Relaxed structures: Pm-3n V3Sb(111) on P63/mmc MoTe2(0001)

1 cell of V3Sb(111) on 4 of MoTe2(0001), with [1-10] along [11-20]; the film is strained by +2.4% and +2.4% in the plane and −1.7% along its normal. The learned potential PET-MAD placed the film on the substrate, for up to three pairs of terminations. DFT then relaxed up to 6 Å on each side of the interface, with the rest of the substrate held and the rest of the film rigid, and the same atoms of each slab alone.

The interface (16 Mo, 9 Sb, 32 Te and 27 V atoms), relaxed in r2SCAN+rVV10:
84
Lattice="7.0916 0 0 -3.5458 6.1415 0 0 0 53.76" pbc="T T F"
Te 1.768 1.024 7.338
Te 5.314 1.024 7.338
Te -0.005 4.094 7.338
Te 3.541 4.094 7.338
Mo -0.007 2.048 9.128
Mo 3.539 2.048 9.128
Mo -1.78 5.119 9.128
Mo 1.766 5.119 9.128
Te 1.767 1.024 10.922
Te 5.313 1.024 10.922
Te -0.006 4.094 10.922
Te 3.54 4.094 10.922
Te 0 2.047 14.399
Te 3.546 2.047 14.399
Te -1.773 5.118 14.399
Te 1.773 5.118 14.399
Mo 1.773 1.024 16.195
Mo 5.319 1.024 16.195
Mo 0 4.094 16.195
Mo 3.546 4.094 16.195
Te 0 2.047 17.99
Te 3.546 2.047 17.99
Te -1.773 5.118 17.99
Te 1.773 5.118 17.99
Te 1.773 1.024 21.519
Te 5.319 1.024 21.519
Te 0 4.094 21.519
Te 3.546 4.094 21.519
Mo 0 2.047 23.315
Mo 3.546 2.047 23.315
Mo -1.773 5.118 23.315
Mo 1.773 5.118 23.315
Te 1.773 1.024 25.11
Te 5.319 1.024 25.11
Te 0 4.094 25.11
Te 3.546 4.094 25.11
Te 1.777 5.125 28.544
Te -0.029 2.053 28.662
Te 3.569 2.085 28.668
Te -1.749 5.092 28.668
Mo 5.304 0.924 30.398
Mo 1.775 1.031 30.443
Mo 0.114 4.124 30.399
Mo 3.468 4.181 30.4
Te -0.041 2.034 32.187
Te 3.561 2.105 32.18
Te -1.726 5.09 32.181
Te 1.784 5.122 34.058
V -0.833 1.775 34.826
V 3.742 2.918 34.825
V -1.095 4.523 34.822
Sb 1.785 1.024 35.326
V 4.491 0.633 36.077
V 0.778 3.567 36.077
V 3.638 5.024 36.074
Sb -1.759 3.075 36.964
V -0.014 1.013 37.43
V 2.676 2.591 37.428
V -0.848 5.616 37.43
Sb 1.787 5.121 38.133
V 4.405 1.468 38.87
V 0.097 3.075 38.87
V -2.686 4.681 38.87
Sb 1.787 1.027 39.527
V 6.231 0.539 40.221
V 2.685 3.563 40.218
V -0.014 5.121 40.22
Sb -1.761 3.075 40.915
V 3.623 1.032 41.566
V 0.863 2.615 41.563
V -2.674 5.575 41.563
Sb 1.785 5.119 42.306
V -0.873 1.537 43.02
V 3.554 3.07 43.022
V -0.877 4.614 43.026
Sb 1.783 1.027 43.502
V 4.337 0.503 44.396
V 0.96 3.497 44.4
V 3.597 5.221 44.404
Sb -1.763 3.068 45.201
V 0.089 1 45.56
V 2.614 2.504 45.556
V -0.906 5.701 45.551
Sb 1.774 5.117 46.508

The strained slab of Pm-3n V3Sb(111) alone (9 Sb and 27 V atoms), relaxed in r2SCAN+rVV10:
36
Lattice="7.0916 0 0 -3.5458 6.1415 0 0 0 25.6" pbc="T T F"
V -0.822 1.888 6.978
V 3.873 2.919 6.981
V -1.123 4.481 6.98
Sb 1.823 1.048 7.295
V 4.598 0.667 8.168
V 0.777 3.636 8.17
V 3.658 4.984 8.165
Sb -1.718 3.097 9.146
V 0.033 1.023 9.466
V 2.702 2.615 9.462
V -0.801 5.65 9.463
Sb 1.827 5.144 10.23
V 4.438 1.471 10.98
V 0.157 3.098 10.98
V -2.658 4.719 10.98
Sb 1.828 1.048 11.604
V 6.272 0.561 12.312
V 2.726 3.584 12.309
V 0.027 5.143 12.31
Sb -1.72 3.096 13.006
V 3.664 1.053 13.657
V 0.904 2.637 13.654
V -2.633 5.597 13.654
Sb 1.826 5.141 14.397
V -0.832 1.558 15.11
V 3.595 3.092 15.112
V -0.836 4.636 15.117
Sb 1.824 1.048 15.592
V 4.378 0.525 16.487
V 1.001 3.519 16.49
V 3.638 5.243 16.494
Sb -1.722 3.089 17.291
V 2.655 2.526 17.647
V -0.865 5.723 17.642
V 0.13 1.022 17.651
Sb 1.815 5.139 18.599

The interface (16 Mo, 9 Sb, 32 Te and 27 V atoms), relaxed in r2SCAN+rVV10:
84
Lattice="7.0916 0 0 -3.5458 6.1415 0 0 0 51.84" pbc="T T F"
Te 1.768 1.024 6.717
Te 5.314 1.024 6.717
Te -0.005 4.094 6.717
Te 3.541 4.094 6.717
Mo -0.007 2.048 8.506
Mo 3.539 2.048 8.506
Mo -1.78 5.119 8.506
Mo 1.766 5.119 8.506
Te 1.767 1.024 10.3
Te 5.313 1.024 10.3
Te -0.006 4.094 10.3
Te 3.54 4.094 10.3
Te 0 2.047 13.778
Te 3.546 2.047 13.778
Te -1.773 5.118 13.778
Te 1.773 5.118 13.778
Mo 1.773 1.024 15.573
Mo 5.319 1.024 15.573
Mo 0 4.094 15.573
Mo 3.546 4.094 15.573
Te 0 2.047 17.369
Te 3.546 2.047 17.369
Te -1.773 5.118 17.369
Te 1.773 5.118 17.369
Te 1.773 1.024 20.898
Te 5.319 1.024 20.898
Te 0 4.094 20.898
Te 3.546 4.094 20.898
Mo 0 2.047 22.693
Mo 3.546 2.047 22.693
Mo -1.773 5.118 22.693
Mo 1.773 5.118 22.693
Te 1.773 1.024 24.488
Te 5.319 1.024 24.488
Te 0 4.094 24.488
Te 3.546 4.094 24.488
Te 3.54 2.076 27.908
Te -1.78 5.084 27.903
Te 1.825 5.11 27.916
Te 0.012 2.043 28.09
Mo 1.997 0.875 29.761
Mo 5.102 0.911 29.761
Mo 3.572 4.089 29.786
Mo 0.018 4.345 29.761
Te 0.014 2.043 31.098
Te 3.517 2.103 31.695
Te -1.791 5.049 31.704
Te 1.861 5.117 31.692
Sb 0.019 2.044 33.858
V 2.88 2.658 34.394
V -1.934 4.233 34.403
V 2.665 5.39 34.391
Sb 3.571 0.002 34.917
V 0.895 0.368 35.699
V 5.224 2.125 35.701
V 1.031 3.641 35.7
Sb 3.565 4.09 36.558
V 5.353 0 37.053
V 2.671 1.54 37.054
V -0.87 4.592 37.051
Sb 0.02 2.045 37.737
V 4.487 2.486 38.478
V 1.719 4.094 38.481
V -2.598 5.689 38.48
Sb 0.022 6.137 39.149
V 6.213 0.483 39.845
V 1.821 2.042 39.843
V -0.879 3.601 39.847
Sb 3.567 4.089 40.545
V 4.502 1.616 41.161
V 0.957 4.516 41.156
V -1.847 6.136 41.159
Sb 0.023 2.039 41.937
V 2.674 2.56 42.689
V -1.758 4.073 42.687
V 2.694 5.622 42.695
Sb 0.024 6.132 43
V 1.06 0.489 43.996
V 5.252 1.926 43.99
V 0.842 3.702 44
Sb 3.57 4.08 44.906
V 2.89 1.374 45.146
V -0.833 4.83 45.142
V 1.57 6.006 45.143

The strained slab of Pm-3n V3Sb(111) alone (9 Sb and 27 V atoms), relaxed in r2SCAN+rVV10:
36
Lattice="7.0916 0 0 -3.5458 6.1415 0 0 0 25.6" pbc="T T F"
Sb 0.028 2.043 7.07
V 2.857 2.683 7.933
V -1.937 4.182 7.94
V 2.711 5.408 7.933
Sb 0.029 6.14 8.349
V 0.833 0.389 9.136
V 5.282 2.168 9.136
V 1.053 3.57 9.136
Sb 3.572 4.089 10.061
V 5.371 0.001 10.486
V 2.668 1.551 10.485
V -0.87 4.578 10.482
Sb 0.025 2.043 11.203
V 4.496 2.475 11.942
V 1.713 4.094 11.943
V -2.586 5.697 11.944
Sb 0.027 6.136 12.599
V 6.218 0.483 13.295
V 1.826 2.041 13.294
V -0.874 3.6 13.297
Sb 3.572 4.089 13.995
V 4.507 1.615 14.612
V 0.962 4.515 14.606
V -1.842 6.135 14.609
Sb 0.027 2.038 15.388
V 2.679 2.559 16.139
V -1.753 4.072 16.137
V 2.699 5.621 16.145
Sb 0.029 6.132 16.45
V 1.065 0.488 17.446
V 5.257 1.926 17.44
V 0.847 3.702 17.451
Sb 3.575 4.079 18.356
V 2.895 1.373 18.596
V -0.828 4.83 18.592
V 1.575 6.006 18.593
